Relaxed structures from a DFT study of interstitial H in amorphous In-Ga oxide (In:Ga = 1:1)

They can include metastable forms and reference structures, such as a clean host or a free molecule. Learned potentials proposed many of the starting structures, and made any amorphous part.

A periodic cell (Ga36HIn36O108, charge +1), relaxed in r2SCAN:
181
Lattice="13.1439 0 0 0 13.1439 0 0 0 13.1439" pbc="T T T"
In 10.307 7.378 0.119
Ga 12.46 9.986 0.21
O 3.965 12.858 0.163
O 6.248 8.139 0.279
O 0.141 4.146 0.438
In 3.428 10.765 0.359
Ga 5.039 3.649 0.544
Ga 7.927 0.43 0.64
O 12.56 0.978 0.593
O 9.325 5.49 0.601
In 7.585 10.063 0.587
In 7.415 6.453 0.675
O 11.981 6.4 0.821
O 11.423 11.466 0.863
O 6.619 4.538 0.954
Ga 8.096 3.358 1.119
O 8.754 8.266 1.099
In 11.26 4.195 1.198
In 0.917 2.384 1.367
O 3.747 7.47 1.515
O 1.682 11.306 1.464
O 7.262 1.792 1.694
O 7.866 12.034 1.673
H 1.7 12.266 1.694
In 3.779 0.932 1.811
O 12.715 9.039 1.781
Ga 11.882 13.004 1.888
O 9.688 3.1 1.972
O 4.645 2.78 2.072
In 5.415 8.458 2.236
O 4.438 10.528 2.22
O 1.862 0.722 2.474
O 10.293 0.436 2.662
O 12.265 2.703 2.723
O 6.858 6.898 2.74
O 7.006 9.756 2.675
In 12.294 7.248 2.818
O 1.871 3.531 2.912
In 0.476 10.424 3.012
In 6.172 11.71 3.071
O 5.297 0.411 3.153
In 8.581 8.322 3.241
O 9.827 10.066 3.221
Ga 6.126 2.163 3.325
O 11.516 5.238 3.257
O 4.189 5.408 3.312
In 2.78 7.041 3.324
O 12.847 12.34 3.33
Ga 10.565 2.177 3.476
O 0.86 6.341 3.539
O 6.901 3.926 3.557
O 2.12 9.176 3.568
Ga 6.022 5.521 3.684
In 9.396 12.011 3.652
Ga 3.381 3.848 3.874
In 0.191 4.285 3.886
Ga 3.671 10.21 3.898
O 10.495 7.495 3.972
O 4.501 8.361 4.153
In 1.302 0.175 4.433
O 4.694 2.792 4.629
Ga 10.246 5.552 4.597
O 9.783 3.501 4.673
O 12.819 9.368 4.693
O 2.561 11.595 4.708
O 7.397 1.835 4.822
O 8.42 5.685 4.828
O 7.573 12.038 4.805
O 5.153 10.893 4.871
In 10.761 9.489 4.992
Ga 7.957 3.71 5.113
O 10.964 1.307 5.187
O 8.283 8.675 5.31
O 5.783 6.065 5.448
O 10.519 11.565 5.428
O 2.454 4.391 5.51
O 12.905 3.284 5.619
O 2.727 7.254 5.607
In 1.497 9.079 5.607
O 2.32 1.5 5.723
Ga 7.066 0.401 5.851
Ga 4.609 7.439 5.863
In 6.877 10.154 5.858
Ga 4.121 1.78 6.003
Ga 11.492 12.96 6.076
O 0.218 12.886 6.243
O 5.238 0.349 6.294
O 10.86 5.269 6.318
In 7.557 6.846 6.295
In 11.021 3.041 6.483
In 3.838 11.784 6.47
Ga 2.37 5.809 6.704
O 5.917 8.369 6.787
In 1.361 3.128 6.855
O 7.274 4.191 6.905
O 2.896 9.923 6.916
O 10.848 8.86 6.979
O 0.928 8.217 7.405
O 4.012 6.058 7.537
O 7.753 0.112 7.573
O 9.298 2.349 7.564
O 5.479 11.167 7.643
O 4.11 2.63 7.688
O 7.849 10.04 7.739
O 1.137 5.098 7.832
O 11.036 0.134 7.871
Ga 1.054 0.167 7.866
In 5.336 4.404 7.946
Ga 12.392 8.542 7.944
Ga 9.282 8.961 7.938
O 8.77 7.131 8.004
O 2.926 13.078 7.968
In 10.603 5.573 8.293
O 0.744 1.918 8.434
Ga 8.195 3.501 8.449
Ga 2.463 8.901 8.414
Ga 9.353 0.655 8.534
O 11.679 3.743 8.538
Ga 6.451 12.433 8.557
In 5.911 9.386 8.702
Ga 3.917 1.205 8.949
O 12.081 6.91 8.852
O 4.113 8.437 9.104
O 0.382 12.17 9.099
O 6.039 6.121 9.208
O 11.975 9.7 9.307
In 11.513 11.767 9.322
O 6.629 3.345 9.452
O 9.028 4.839 9.464
Ga 4.019 6.577 9.503
O 5.554 0.54 9.622
Ga 0.654 5.802 9.552
O 9.46 12.044 9.557
Ga 12.765 2.828 9.685
O 2.136 6.917 9.76
O 9.298 9.071 9.815
O 1.565 9.544 9.803
O 3.925 4.663 9.94
In 7.914 7.064 10.016
O 6.76 11.284 9.997
O 8.929 1.635 10.13
Ga 8.493 10.687 10.336
O 3.085 1.715 10.476
O 0.797 4.11 10.494
O 6.616 8.673 10.55
In 11.35 8.163 10.574
In 1.47 11.34 10.678
O 11.853 1.593 10.768
In 6.917 1.905 10.99
In 5.744 4.884 11.006
O 3.452 12.055 10.976
O 12.972 6.71 11.194
O 9.872 6.811 11.205
In 2.746 3.58 11.381
In 1.66 8.255 11.449
O 11.677 12.058 11.432
In 5.463 12.143 11.495
In 9.291 4.775 11.639
O 4.568 6.828 11.571
Ga 10.025 1.967 11.671
O 7.422 5.861 11.71
O 1.168 13.018 11.837
Ga 5.287 8.646 11.895
Ga 12.627 0.44 11.979
Ga 2.858 0.566 11.953
O 5.366 3.026 11.97
O 10.862 3.57 12.204
O 3.488 9.148 12.223
O 8.814 10.824 12.187
O 6.831 0.304 12.295
O 0.787 10.015 12.291
O 8.312 2.929 12.374
O 11.179 9.07 12.421
Ga 10.255 11.89 12.587
O 5.714 10.495 12.72
Ga 0.206 5.792 12.802
O 9.63 0.492 12.864
O 2.501 2.109 13.049
O 1.738 6.787 12.952
O 3.64 4.689 13.06
Ga 3.534 6.512 13.13

A periodic cell (Ga36HIn36O108, charge +1), relaxed in HSE06:
181
Lattice="13.1439 0 0 0 13.1439 0 0 0 13.1439" pbc="T T T"
In 10.282 7.372 0.103
Ga 12.444 9.967 0.203
O 3.964 12.909 0.208
O 6.258 8.146 0.274
In 3.486 10.808 0.328
Ga 5.05 3.64 0.54
O 0.119 4.171 0.457
Ga 7.91 0.425 0.635
O 12.579 0.969 0.608
O 9.312 5.5 0.586
In 7.584 10.064 0.579
In 7.407 6.45 0.678
O 11.96 6.42 0.819
O 11.428 11.463 0.849
O 6.628 4.533 0.957
Ga 8.101 3.35 1.105
O 8.754 8.268 1.102
In 11.248 4.201 1.189
In 0.918 2.406 1.371
O 1.722 11.287 1.445
O 3.763 7.423 1.524
O 7.278 1.791 1.695
O 7.856 12.028 1.66
H 1.706 12.242 1.657
O 12.713 9.043 1.783
In 3.784 0.914 1.882
Ga 11.897 12.988 1.891
O 4.657 2.755 2.049
O 9.69 3.111 1.967
In 5.41 8.454 2.224
O 4.451 10.523 2.212
O 1.863 0.759 2.499
O 10.323 0.427 2.689
O 12.261 2.728 2.715
O 6.846 6.897 2.728
O 7.003 9.747 2.651
In 12.279 7.253 2.809
O 1.856 3.561 2.92
In 0.503 10.412 2.991
In 6.189 11.693 3.07
O 5.333 0.394 3.153
In 8.585 8.341 3.232
O 9.814 10.081 3.248
Ga 6.125 2.161 3.325
O 11.5 5.257 3.258
In 2.779 7.041 3.321
O 12.891 12.32 3.306
O 4.17 5.405 3.353
Ga 10.575 2.186 3.472
O 0.852 6.368 3.533
O 6.868 3.925 3.58
O 2.129 9.187 3.588
Ga 6.011 5.528 3.682
In 9.405 12.022 3.672
Ga 3.356 3.851 3.905
In 0.17 4.308 3.861
Ga 3.682 10.222 3.89
O 10.498 7.514 3.973
O 4.486 8.354 4.133
In 1.316 0.165 4.439
O 4.647 2.743 4.603
Ga 10.234 5.558 4.6
O 9.768 3.493 4.668
O 12.832 9.388 4.687
O 2.621 11.641 4.685
O 7.38 1.837 4.831
O 8.414 5.68 4.825
O 7.582 12.039 4.803
O 5.176 10.872 4.866
In 10.786 9.506 4.987
Ga 7.944 3.711 5.114
O 11.006 1.33 5.193
O 8.256 8.665 5.286
O 5.795 6.086 5.439
O 10.549 11.582 5.413
O 2.463 4.37 5.547
O 12.875 3.373 5.615
O 2.737 7.243 5.633
In 1.485 9.04 5.604
O 2.294 1.506 5.749
Ga 7.049 0.397 5.845
Ga 4.617 7.449 5.837
In 6.882 10.143 5.848
Ga 4.099 1.775 6.016
Ga 11.504 12.974 6.084
O 0.227 12.888 6.243
O 5.222 0.339 6.277
O 10.8 5.266 6.334
In 7.56 6.856 6.275
In 11.002 3.055 6.471
In 3.849 11.781 6.463
Ga 2.4 5.787 6.728
In 1.307 3.138 6.844
O 5.909 8.375 6.772
O 7.263 4.173 6.906
O 2.865 9.945 6.881
O 10.832 8.897 6.977
O 0.911 8.253 7.421
O 7.746 0.113 7.567
O 9.311 2.348 7.581
O 4.032 6.011 7.553
O 4.159 2.602 7.702
O 7.834 10.038 7.719
O 5.463 11.161 7.659
O 1.141 5.109 7.846
O 11.034 0.117 7.874
Ga 1.067 0.163 7.865
Ga 12.368 8.554 7.948
Ga 9.263 8.96 7.938
In 5.346 4.38 7.98
O 8.728 7.144 8.001
O 2.935 13.067 7.974
In 10.621 5.555 8.309
O 0.747 1.916 8.421
Ga 8.197 3.505 8.44
Ga 2.464 8.941 8.39
Ga 9.354 0.648 8.535
O 11.696 3.737 8.523
Ga 6.464 12.412 8.552
In 5.902 9.373 8.682
O 12.041 6.933 8.849
Ga 3.932 1.189 8.953
O 4.104 8.415 9.044
O 0.387 12.169 9.101
O 6.034 6.1 9.229
O 11.975 9.701 9.323
In 11.522 11.766 9.327
O 6.648 3.335 9.456
O 9.043 4.833 9.457
Ga 4.018 6.567 9.495
O 9.472 12.03 9.541
O 5.558 0.504 9.626
Ga 0.685 5.783 9.581
Ga 12.772 2.821 9.678
O 2.147 6.904 9.798
O 9.284 9.071 9.808
O 1.628 9.564 9.818
O 3.927 4.65 9.955
In 7.895 7.062 10.011
O 6.778 11.275 9.994
O 8.932 1.612 10.141
Ga 8.508 10.691 10.338
O 3.126 1.682 10.498
O 0.816 4.083 10.487
O 6.582 8.658 10.524
In 11.348 8.151 10.572
In 1.458 11.345 10.691
O 11.863 1.62 10.79
In 6.929 1.911 10.991
In 5.732 4.892 11.022
O 3.449 11.995 11.096
O 12.961 6.676 11.179
O 9.855 6.815 11.196
In 2.751 3.556 11.37
In 1.69 8.268 11.449
O 11.662 12.092 11.427
In 5.485 12.145 11.468
In 9.277 4.783 11.633
O 4.561 6.828 11.573
Ga 10.021 1.973 11.673
O 7.415 5.865 11.708
O 1.166 13.03 11.819
Ga 5.284 8.636 11.897
Ga 12.631 0.455 11.988
Ga 2.854 0.569 11.994
O 5.396 3.036 11.968
O 10.837 3.583 12.207
O 8.822 10.828 12.19
O 6.823 0.312 12.285
O 3.498 9.139 12.262
O 0.746 9.998 12.256
O 8.314 2.936 12.365
O 11.173 9.043 12.415
Ga 10.252 11.907 12.589
O 5.724 10.507 12.707
Ga 0.192 5.811 12.809
O 9.619 0.5 12.871
O 1.732 6.793 12.94
O 2.443 2.138 13.021
O 3.662 4.682 13.037
Ga 3.523 6.5 13.125

A periodic cell (Ga36HIn36O108, charge +1), relaxed in r2SCAN:
181
Lattice="13.1439 0 0 0 13.1439 0 0 0 13.1439" pbc="T T T"
O 5.649 7.456 0.148
O 3.753 12.754 0.134
In 10.356 7.407 0.19
O 0.055 4.084 0.352
Ga 12.754 9.951 0.408
In 2.729 10.703 0.431
O 12.708 0.915 0.507
Ga 7.98 0.358 0.638
Ga 5.21 3.446 0.571
O 9.384 5.488 0.56
In 7.38 6.345 0.658
O 12.079 6.403 0.825
In 8.07 10.101 0.91
O 11.399 11.437 0.922
O 6.756 4.387 1.005
Ga 8.17 3.208 1.064
In 11.255 4.219 1.176
O 8.662 8.081 1.192
O 0.922 11.208 1.291
In 0.907 2.427 1.366
O 3.339 7.65 1.359
O 7.292 1.708 1.714
In 3.729 0.768 1.835
O 7.914 12.059 1.817
Ga 11.974 12.993 1.826
O 9.713 3.116 1.98
In 5.266 8.544 1.95
O 12.358 9.107 2.049
O 4.611 2.667 2.061
O 4.209 10.556 2.11
H 10.563 10.187 2.288
O 10.333 0.482 2.545
O 1.874 0.944 2.597
O 12.252 2.738 2.709
O 6.651 6.842 2.653
O 6.91 9.636 2.719
O 1.793 3.732 2.817
O 9.762 10.182 2.849
In 12.23 7.221 2.865
O 5.29 0.311 3.106
In 6.101 11.591 3.072
O 4.109 5.395 3.208
In 0.313 10.527 3.175
Ga 6.043 2.085 3.333
O 11.415 5.252 3.293
In 2.698 7.052 3.26
Ga 10.568 2.176 3.429
O 12.745 12.482 3.432
In 8.316 7.937 3.481
O 1.985 9.225 3.597
In 9.321 12.165 3.585
O 6.796 3.875 3.697
Ga 5.925 5.482 3.689
O 0.789 6.407 3.699
Ga 3.305 3.837 3.82
Ga 3.567 10.235 3.844
In 0.123 4.318 3.915
O 4.406 8.343 3.929
O 10.435 7.559 3.955
In 1.27 0.242 4.43
O 4.519 2.668 4.588
Ga 10.099 5.575 4.629
O 2.568 11.691 4.642
O 9.629 3.575 4.672
O 7.297 1.706 4.839
O 8.317 6.111 4.833
O 7.504 12.018 4.764
O 12.692 9.537 4.873
O 5.085 10.789 4.87
In 10.597 9.487 4.971
O 10.777 1.311 5.145
Ga 7.853 3.469 5.187
O 8.507 9.085 5.198
O 10.438 11.58 5.248
O 5.616 6.003 5.436
O 2.381 4.364 5.454
O 12.824 3.186 5.568
O 2.782 7.3 5.648
Ga 4.651 7.561 5.631
In 1.401 9.04 5.611
Ga 6.976 0.288 5.906
In 6.911 10.188 5.864
O 2.224 1.403 5.978
Ga 11.426 12.943 5.968
Ga 4.045 1.777 6.091
O 5.14 0.299 6.244
O 0.128 12.92 6.153
O 10.811 5.241 6.293
In 10.933 3.025 6.459
In 3.811 11.759 6.462
O 5.989 8.358 6.606
Ga 2.417 5.787 6.651
In 7.286 6.425 6.715
In 1.25 3.192 6.862
O 7.316 4.143 6.905
O 2.705 10.034 6.916
O 10.809 9.008 7.03
O 0.835 8.245 7.416
O 9.203 2.248 7.506
O 7.764 13.014 7.544
O 3.944 5.819 7.636
Ga 1.049 0.268 7.694
O 1.033 5.16 7.688
O 5.415 11.131 7.718
O 10.989 0.012 7.787
O 4.122 2.563 7.771
O 7.776 9.988 7.799
O 8.892 7.109 8
Ga 12.309 8.564 7.959
Ga 9.245 8.959 7.969
In 5.298 4.294 8.09
O 2.893 12.976 8.148
In 10.572 5.58 8.264
O 0.685 1.945 8.409
Ga 2.359 8.912 8.382
Ga 9.327 0.522 8.481
O 11.6 3.699 8.488
Ga 8.242 3.394 8.554
In 5.89 9.275 8.639
O 6.354 6.17 8.738
O 4.077 8.331 8.742
Ga 6.44 12.333 8.679
O 12.041 6.899 8.87
O 0.434 12.195 8.922
Ga 3.993 1.135 9.158
O 5.827 0.779 9.347
In 11.611 11.749 9.328
Ga 0.527 5.847 9.409
Ga 3.891 6.608 9.423
O 12.075 9.679 9.39
O 6.664 3.359 9.548
O 9.067 4.787 9.48
O 2.003 6.988 9.491
O 9.525 12.009 9.626
Ga 12.714 2.826 9.663
O 9.29 9.073 9.857
O 1.851 9.727 9.915
In 7.947 7.024 9.998
In 2.152 11.726 10.013
O 8.96 1.605 10.059
O 4.09 4.843 10.073
O 6.742 11.252 10.168
O 0.676 4.206 10.385
Ga 8.505 10.694 10.441
O 3.071 2.056 10.473
O 6.52 8.525 10.487
O 3.906 12.723 10.64
In 11.367 8.217 10.672
O 11.937 1.52 10.767
In 6.972 1.631 10.979
In 5.826 4.566 11.157
O 13.039 6.838 11.222
O 9.875 6.838 11.264
In 1.815 8.09 11.31
O 3.927 7.452 11.384
O 11.856 11.988 11.434
In 2.604 3.895 11.483
Ga 10.096 1.911 11.625
In 9.318 4.757 11.636
O 1.42 12.93 11.618
O 7.383 5.789 11.657
Ga 12.865 0.34 11.898
Ga 2.96 0.81 11.914
Ga 5.33 8.761 11.914
In 5.391 11.764 11.931
O 3.961 10.137 11.955
O 5.492 2.675 12.061
O 10.882 3.537 12.134
O 8.355 2.836 12.33
O 9.004 10.767 12.258
O 6.829 0.065 12.375
O 2.036 5.892 12.454
O 11.382 9.076 12.561
Ga 10.419 11.877 12.558
Ga 0.218 5.733 12.721
O 9.66 0.446 12.802
O 4.342 4.824 12.83
O 1.213 9.338 12.773
O 2.501 2.29 13.037
O 6.274 10.086 13.009
Ga 3.753 6.547 13.082

A periodic cell (Ga36HIn36O108, charge +1), relaxed in HSE06:
181
Lattice="13.1439 0 0 0 13.1439 0 0 0 13.1439" pbc="T T T"
O 3.73 12.765 0.138
In 10.345 7.399 0.183
O 5.656 7.478 0.155
O 0.036 4.091 0.371
Ga 12.768 9.931 0.415
In 2.741 10.7 0.437
O 12.729 0.909 0.523
O 9.371 5.498 0.548
Ga 7.963 0.345 0.633
Ga 5.23 3.454 0.569
In 7.369 6.343 0.654
O 12.063 6.401 0.825
In 8.053 10.093 0.888
O 11.431 11.434 0.914
O 6.776 4.385 1.013
Ga 8.179 3.196 1.056
In 11.242 4.216 1.165
O 8.66 8.081 1.184
O 0.948 11.17 1.305
In 0.913 2.439 1.37
O 3.345 7.609 1.379
O 7.308 1.701 1.712
In 3.731 0.757 1.843
O 7.914 12.044 1.809
Ga 11.996 12.982 1.835
O 4.628 2.639 2.033
O 9.719 3.112 1.978
In 5.254 8.512 1.973
O 12.383 9.09 2.052
O 4.21 10.529 2.112
H 10.567 10.213 2.266
O 10.364 0.465 2.575
O 1.891 0.97 2.613
O 12.25 2.748 2.707
O 6.653 6.833 2.656
O 6.897 9.628 2.682
O 1.782 3.736 2.838
O 9.778 10.191 2.834
In 12.216 7.213 2.86
O 5.306 0.288 3.074
In 6.11 11.573 3.073
O 4.098 5.389 3.246
In 0.315 10.504 3.177
Ga 6.034 2.072 3.324
O 11.397 5.261 3.297
In 2.692 7.041 3.271
Ga 10.578 2.174 3.428
O 12.794 12.462 3.419
In 8.327 7.936 3.462
O 1.992 9.234 3.629
In 9.32 12.146 3.572
O 6.768 3.866 3.715
Ga 5.92 5.481 3.7
O 0.781 6.409 3.679
Ga 3.287 3.836 3.85
In 0.098 4.326 3.888
O 4.393 8.328 3.936
Ga 3.574 10.238 3.851
O 10.439 7.572 3.952
In 1.296 0.228 4.429
O 4.486 2.627 4.564
Ga 10.083 5.571 4.633
O 2.616 11.716 4.646
O 9.611 3.574 4.668
O 7.276 1.694 4.839
O 8.316 6.139 4.827
O 7.51 12.011 4.759
O 12.695 9.53 4.878
O 5.106 10.77 4.867
In 10.603 9.491 4.976
O 8.512 9.111 5.144
O 10.8 1.336 5.155
Ga 7.841 3.447 5.182
O 10.459 11.588 5.221
O 5.624 6.007 5.445
O 2.405 4.345 5.492
O 12.796 3.265 5.569
Ga 4.651 7.556 5.633
In 1.393 9.018 5.62
O 2.781 7.289 5.667
Ga 6.963 0.272 5.9
In 6.922 10.17 5.851
O 2.208 1.415 5.989
Ga 11.424 12.953 5.967
Ga 4.034 1.773 6.095
O 0.127 12.943 6.139
O 5.128 0.289 6.233
O 10.747 5.238 6.311
In 10.914 3.044 6.459
In 3.826 11.751 6.466
O 5.989 8.357 6.6
Ga 2.434 5.774 6.668
In 7.299 6.415 6.712
In 1.21 3.205 6.849
O 7.32 4.132 6.893
O 2.709 10.032 6.89
O 10.8 9.018 7.04
O 0.827 8.283 7.437
O 9.216 2.254 7.535
O 7.752 13.025 7.543
Ga 1.052 0.283 7.678
O 1.044 5.165 7.697
O 3.948 5.808 7.663
O 5.406 11.128 7.737
O 4.171 2.554 7.769
O 7.766 9.972 7.774
O 10.976 13.137 7.781
O 8.894 7.115 8.008
Ga 12.296 8.57 7.973
Ga 9.241 8.963 7.99
In 5.304 4.298 8.102
O 2.892 12.987 8.148
In 10.575 5.584 8.277
O 0.677 1.956 8.395
Ga 2.368 8.942 8.372
Ga 9.324 0.519 8.485
Ga 8.233 3.416 8.537
O 11.61 3.715 8.477
In 5.883 9.267 8.619
O 6.397 6.141 8.703
O 4.069 8.324 8.736
Ga 6.447 12.324 8.683
O 12.041 6.899 8.879
O 0.426 12.2 8.897
Ga 4.002 1.138 9.158
In 11.612 11.753 9.329
O 5.824 0.756 9.372
Ga 0.529 5.846 9.414
Ga 3.861 6.612 9.434
O 12.049 9.675 9.405
O 6.669 3.358 9.544
O 9.08 4.78 9.482
O 1.991 6.996 9.503
O 9.53 11.992 9.607
Ga 12.713 2.836 9.654
O 9.262 9.073 9.869
O 1.878 9.758 9.907
In 7.935 7.024 9.989
In 2.131 11.758 10.001
O 8.957 1.57 10.08
O 4.103 4.863 10.092
O 6.755 11.249 10.167
O 0.678 4.208 10.38
O 3.101 2.064 10.478
O 6.476 8.49 10.454
Ga 8.514 10.705 10.458
O 3.888 12.716 10.649
In 11.374 8.208 10.687
O 11.938 1.557 10.781
In 6.976 1.629 10.976
In 5.834 4.561 11.157
O 13.053 6.845 11.235
O 9.877 6.841 11.261
In 1.813 8.12 11.292
O 3.898 7.467 11.405
O 11.839 12.033 11.423
In 2.604 3.893 11.48
Ga 10.082 1.914 11.631
In 9.309 4.764 11.634
O 7.38 5.793 11.647
O 1.403 12.966 11.587
Ga 12.857 0.37 11.901
Ga 2.949 0.817 11.914
Ga 5.332 8.767 11.915
In 5.385 11.769 11.909
O 3.971 10.141 11.984
O 5.519 2.691 12.06
O 10.855 3.543 12.148
O 8.353 2.841 12.324
O 9.027 10.775 12.267
O 6.811 0.071 12.372
O 2.038 5.842 12.466
O 11.393 9.054 12.571
Ga 10.431 11.892 12.573
Ga 0.219 5.733 12.731
O 9.652 0.45 12.817
O 4.373 4.836 12.835
O 1.22 9.342 12.761
O 6.309 10.105 12.938
O 2.471 2.306 13.015
Ga 3.735 6.538 13.077

A periodic cell (Ga36HIn36O108, charge +1), relaxed in r2SCAN:
181
Lattice="13.1439 0 0 0 13.1439 0 0 0 13.1439" pbc="T T T"
Ga 3.762 6.539 0
In 10.326 7.39 0.094
O 3.798 12.83 0.148
O 5.694 7.513 0.18
Ga 12.611 9.863 0.434
O 12.675 0.902 0.497
Ga 5.307 3.471 0.518
O 0.031 4.123 0.512
In 2.86 10.759 0.46
Ga 8.017 0.348 0.628
O 9.414 5.49 0.56
In 7.378 6.332 0.641
O 12.081 6.486 0.8
In 8.011 10.142 0.791
O 11.53 11.429 0.838
O 6.848 4.369 1.03
O 8.649 8.133 1.041
Ga 8.25 3.179 1.091
In 11.198 4.32 1.106
In 0.9 2.385 1.346
O 3.364 7.644 1.412
O 7.363 1.692 1.73
O 1.364 11.533 1.658
O 7.936 12.027 1.782
Ga 11.873 13.014 1.822
In 3.727 0.848 1.88
O 9.859 3.028 1.939
O 4.676 2.694 2.01
In 5.286 8.492 2.02
H 1.494 12.482 1.971
O 12.556 9.156 2.13
O 4.26 10.527 2.144
O 10.233 0.406 2.58
O 1.805 0.803 2.565
O 6.911 9.669 2.64
O 6.784 6.87 2.671
In 12.296 7.222 2.834
O 1.829 3.548 2.917
O 12.453 2.326 3.009
O 5.305 0.343 3.117
O 9.672 9.985 3.14
In 6.105 11.611 3.067
O 11.535 5.118 3.213
O 4.131 5.445 3.238
Ga 6.09 2.111 3.337
In 2.693 7.11 3.341
In 8.459 8.189 3.258
In 0.4 10.623 3.331
O 12.671 12.52 3.409
Ga 10.567 2.08 3.476
O 6.794 3.889 3.639
Ga 5.968 5.514 3.647
O 1.973 9.131 3.602
In 9.346 11.982 3.606
O 0.81 6.331 3.651
Ga 3.34 3.899 3.868
O 10.471 7.411 3.932
Ga 3.597 10.132 3.862
In 0.212 4.307 3.978
O 4.471 8.32 4.006
In 0.586 1.035 4.381
O 4.537 2.706 4.584
Ga 10.239 5.462 4.561
O 9.752 3.439 4.65
O 8.423 5.659 4.813
O 2.46 11.301 4.838
O 7.514 11.999 4.782
O 7.326 1.797 4.856
In 10.669 9.415 4.941
O 5.113 10.803 4.858
O 12.748 9.629 5.014
Ga 7.919 3.662 5.127
O 10.895 1.221 5.182
O 8.283 8.644 5.306
O 5.762 6.076 5.404
O 10.376 11.483 5.396
O 2.358 4.49 5.455
O 12.999 3.016 5.588
O 2.769 7.411 5.685
In 1.54 9.376 5.742
Ga 4.636 7.495 5.76
Ga 7.005 0.34 5.869
O 2.186 1.461 5.897
In 6.89 10.162 5.87
Ga 4.021 1.756 6.038
Ga 11.399 12.832 6.051
O 0.107 12.985 6.1
O 5.149 0.317 6.221
O 10.96 5.18 6.248
In 7.539 6.811 6.294
In 11.021 2.935 6.479
In 3.805 11.764 6.468
Ga 2.369 5.916 6.686
O 5.921 8.37 6.738
O 7.278 4.203 6.907
O 10.748 8.741 6.945
In 1.431 3.23 6.961
O 2.697 10.167 7.293
O 0.873 8.248 7.384
O 9.246 2.28 7.528
O 4.004 5.951 7.544
O 7.778 13.089 7.531
Ga 1.065 0.294 7.625
O 4.042 2.644 7.701
O 5.474 11.175 7.656
O 11.017 0.07 7.837
O 1.081 5.179 7.757
O 7.817 9.994 7.768
Ga 12.319 8.497 7.853
In 5.329 4.361 7.952
O 8.736 7.082 8.017
Ga 9.246 8.924 7.984
O 2.907 13.059 8.1
In 10.59 5.536 8.219
O 0.725 1.958 8.431
Ga 8.195 3.457 8.443
Ga 9.335 0.557 8.503
O 11.625 3.677 8.472
Ga 2.312 8.844 8.557
Ga 6.441 12.406 8.629
In 5.872 9.382 8.698
O 12.056 6.866 8.873
O 4.085 8.405 8.92
O 0.453 12.205 8.855
Ga 3.969 1.2 9.116
O 11.98 9.657 9.237
O 5.786 0.807 9.345
O 5.992 6.084 9.289
In 11.63 11.745 9.29
O 9.05 4.805 9.43
O 6.656 3.348 9.474
Ga 0.579 5.893 9.474
Ga 4.017 6.617 9.459
O 2.041 7.049 9.544
O 9.535 11.988 9.579
Ga 12.735 2.837 9.669
O 9.282 9.047 9.854
In 7.871 7.018 10.029
O 1.686 9.725 10.036
In 2.142 11.711 9.967
O 8.996 1.564 10.106
O 3.863 4.81 10.063
O 6.738 11.281 10.101
O 0.628 4.246 10.45
Ga 8.5 10.697 10.385
O 3.053 2.037 10.473
O 6.551 8.597 10.528
In 11.374 8.209 10.594
O 3.882 12.697 10.616
O 11.966 1.537 10.784
In 6.997 1.685 10.948
In 5.753 4.654 11
O 9.903 6.804 11.207
O 13.096 6.914 11.275
O 11.871 11.985 11.372
In 2.594 3.893 11.487
O 3.892 7.488 11.496
In 1.827 8.179 11.452
Ga 10.134 1.905 11.642
In 9.296 4.725 11.582
O 1.425 12.896 11.632
O 7.412 5.752 11.693
Ga 12.876 0.325 11.883
Ga 2.955 0.798 11.901
Ga 5.308 8.79 11.931
O 3.924 10.158 11.923
In 5.398 11.827 11.861
O 5.528 2.75 11.988
O 10.913 3.577 12.098
O 9.024 10.778 12.197
O 6.868 0.1 12.343
O 8.423 2.806 12.359
O 11.347 9.058 12.499
Ga 10.453 11.86 12.508
O 2.04 5.862 12.558
O 9.727 0.424 12.831
O 4.428 4.871 12.829
Ga 0.234 5.737 12.754
O 1.18 9.549 12.926
O 6.236 10.178 12.925
O 2.456 2.298 13.015
